Relaxed crystal structures

LiAg15Ga16Se24S8 (P1), relaxed in HSE06:
{"group": "P1", "cell": {"a": 12.422, "b": 13.271, "c": 11.991, "alpha": 63.12, "beta": 61.15, "gamma": 76.89}, "sites": [["Li", "1a", 0.6169, 0.6177, 0.6319], ["Ag", "1a", 0.882, 0.1338, 0.9928], ["Ag", "1a", 0.1178, 0.8661, 0.0085], ["Ag", "1a", 0.3832, 0.3833, 0.3676], ["Ag", "1a", 0.6183, 0.1173, 0.3825], ["Ag", "1a", 0.8785, 0.6305, 0.7427], ["Ag", "1a", 0.1185, 0.3667, 0.7588], ["Ag", "1a", 0.3825, 0.8844, 0.1175], ["Ag", "1a", 0.6182, 0.6166, 0.1334], ["Ag", "1a", 0.8832, 0.1337, 0.4922], ["Ag", "1a", 0.1176, 0.8662, 0.5094], ["Ag", "1a", 0.3846, 0.3856, 0.8632], ["Ag", "1a", 0.618, 0.1156, 0.8846], ["Ag", "1a", 0.8796, 0.6356, 0.2463], ["Ag", "1a", 0.1182, 0.3665, 0.258], ["Ag", "1a", 0.3849, 0.8813, 0.6209], ["Ga", "1a", 0.6232, 0.3784, 0.0051], ["Ga", "1a", 0.8762, 0.3738, 0.6327], ["Ga", "1a", 0.1248, 0.6273, 0.3816], ["Ga", "1a", 0.3778, 0.6232, 0.0059], ["Ga", "1a", 0.6241, 0.8766, 0.7562], ["Ga", "1a", 0.8762, 0.8721, 0.3834], ["Ga", "1a", 0.1232, 0.1268, 0.1323], ["Ga", "1a", 0.3772, 0.123, 0.7574], ["Ga", "1a", 0.6241, 0.3779, 0.5078], ["Ga", "1a", 0.8765, 0.3736, 0.132], ["Ga", "1a", 0.123, 0.6272, 0.8823], ["Ga", "1a", 0.378, 0.6228, 0.5082], ["Ga", "1a", 0.6231, 0.8761, 0.2592], ["Ga", "1a", 0.8764, 0.8723, 0.8835], ["Ga", "1a", 0.1232, 0.1275, 0.6323], ["Ga", "1a", 0.3768, 0.1228, 0.2579], ["Se", "1a", -0.0001, -0.0001, 0.6481], ["Se", "1a", 0.7488, 0.2643, 0.6267], ["Se", "1a", 0.7452, 0.4876, 0.7604], ["Se", "1a", 0.4995, 0.2501, 0.0221], ["Se", "1a", 0.2486, 0.5149, 0.0006], ["Se", "1a", 0.2534, 0.7352, 0.1382], ["Se", "1a", 0.0009, 0.5002, 0.3968], ["Se", "1a", 0.743, 0.7628, 0.385], ["Se", "1a", 0.7527, 0.9855, 0.5139], ["Se", "1a", 0.5064, 0.7456, 0.7692], ["Se", "1a", 0.2485, 0.0151, 0.7512], ["Se", "1a", 0.2529, 0.2349, 0.8896], ["Se", "1a", -0.0005, -0.0006, 0.1476], ["Se", "1a", 0.7478, 0.2665, 0.1247], ["Se", "1a", 0.7527, 0.4854, 0.2647], ["Se", "1a", 0.5009, 0.2509, 0.5225], ["Se", "1a", 0.2495, 0.5151, 0.5014], ["Se", "1a", 0.2525, 0.7353, 0.6397], ["Se", "1a", -0.0008, 0.5008, 0.8963], ["Se", "1a", 0.7487, 0.7645, 0.8758], ["Se", "1a", 0.7521, 0.9838, 0.0165], ["Se", "1a", 0.4999, 0.7503, 0.2722], ["Se", "1a", 0.2476, 0.0149, 0.2522], ["Se", "1a", 0.2521, 0.2352, 0.3896], ["S", "1a", -0.0002, 0.251, 0.7329], ["S", "1a", 0.5, 0.5, 0.1078], ["S", "1a", 0.0005, 0.7497, 0.4828], ["S", "1a", 0.5006, -0.0008, 0.8572], ["S", "1a", 0.0001, 0.2503, 0.232], ["S", "1a", 0.5058, 0.5043, 0.6053], ["S", "1a", -0.0009, 0.7491, 0.9846], ["S", "1a", 0.4996, -0.0004, 0.3591]]}
